Relaxed surfaces of Ag3Ge5P6 (I-43m)

Miller indices refer to the conventional cell with roughly a = 10.3 Å. A slab's termination, or an adsorbate's site, needn't be the most stable one. Unless it was free, the lattice is the bulk crystal's, which may come from another functional.

A (110) slab (24 Ag, 40 Ge and 48 P atoms), relaxed in r2SCAN+rVV10:
112
Lattice="10.3117 0 0 0 14.5829 0 0 0 28.9829" pbc="T T F"
P 3.809 1.997 7.05
P 3.809 12.586 7.05
Ge 3.311 4.222 7.649
Ge 3.311 10.361 7.649
Ag 2.515 0 7.769
Ag 8.641 0 8.306
P 6.669 3.662 8.643
Ge 10.066 5.605 8.646
Ge 10.066 8.978 8.646
P 6.669 10.92 8.643
Ge 5.14 1.957 8.899
P 1.275 3.753 8.879
P 1.275 10.83 8.879
Ge 5.14 12.626 8.899
Ag 5.23 5.598 9.043
Ag 5.23 8.984 9.043
P 6.401 0 9.135
P 1.334 7.291 9.1
Ag 0.514 1.446 9.162
Ag 0.514 13.137 9.162
Ge 7.242 7.291 10.322
Ge 2.373 0 10.488
Ge 7.652 3.714 10.718
Ge 7.652 10.869 10.718
P 8.869 1.703 10.762
P 8.958 5.616 10.786
P 8.958 8.967 10.786
P 8.869 12.88 10.762
P 3.899 1.789 10.934
Ge 2.485 3.653 10.86
P 3.664 5.65 10.909
P 3.664 8.933 10.909
Ge 2.485 10.93 10.86
P 3.899 12.794 10.934
Ge 7.225 0 11.422
Ge 1.96 7.291 11.392
Ge 10.236 1.828 12.647
P 6.536 7.291 12.631
Ge 10.236 12.755 12.647
P 1.378 0 12.678
P 6.449 3.583 12.743
Ge 5.098 5.472 12.713
Ge 5.098 9.111 12.713
P 6.449 11 12.743
P 1.252 3.712 12.83
P 1.252 10.871 12.83
Ag 10.199 5.848 12.974
Ag 10.199 8.735 12.974
Ag 5.117 1.449 13.117
Ag 5.117 13.134 13.117
Ge 8.072 4.212 14.443
Ag 1.932 7.291 14.389
Ge 8.072 10.371 14.443
Ag 3.098 0 14.513
P 8.805 1.876 14.464
Ge 2.916 3.079 14.54
P 3.649 5.415 14.519
Ag 8.254 7.291 14.47
P 3.649 9.168 14.519
Ge 2.916 11.504 14.54
P 8.805 12.707 14.464
Ag 7.088 0 14.594
Ag 10.273 5.843 15.865
Ag 10.273 8.74 15.865
Ag 5.043 1.444 16.008
Ag 5.043 13.139 16.008
P 6.408 3.579 16.153
P 1.293 3.708 16.24
P 1.293 10.874 16.24
P 6.408 11.004 16.153
Ge 10.254 1.82 16.27
Ge 5.08 5.463 16.336
P 6.534 7.291 16.305
Ge 5.08 9.12 16.336
Ge 10.254 12.763 16.27
P 1.381 0 16.351
Ge 7.116 0 17.591
Ge 2.07 7.291 17.561
P 9.055 5.503 18.049
P 9.055 9.08 18.049
P 8.82 1.641 18.074
Ge 7.641 3.638 18.123
Ge 7.641 10.945 18.123
P 8.82 12.941 18.074
P 3.802 1.675 18.197
P 3.713 5.589 18.221
P 3.713 8.994 18.221
P 3.802 12.908 18.197
Ge 2.496 3.578 18.265
Ge 2.496 11.005 18.265
Ge 7.529 7.291 18.495
Ge 2.086 0 18.661
Ag 5.67 5.845 19.821
P 1.245 7.291 19.847
Ag 5.67 8.737 19.821
P 6.49 0 19.883
Ag 0.075 1.693 19.94
Ag 0.075 12.89 19.94
P 6.43 3.538 20.103
Ge 10.296 5.335 20.084
Ge 10.296 9.248 20.084
P 6.43 11.045 20.103
Ge 4.91 1.687 20.337
P 1.514 3.629 20.339
P 1.514 10.954 20.339
Ge 4.91 12.896 20.337
Ag 3.485 7.291 20.677
Ag 7.671 7.291 21.214
Ge 8.467 3.069 21.334
Ge 8.467 11.513 21.334
P 8.964 5.294 21.932
P 8.964 9.289 21.932
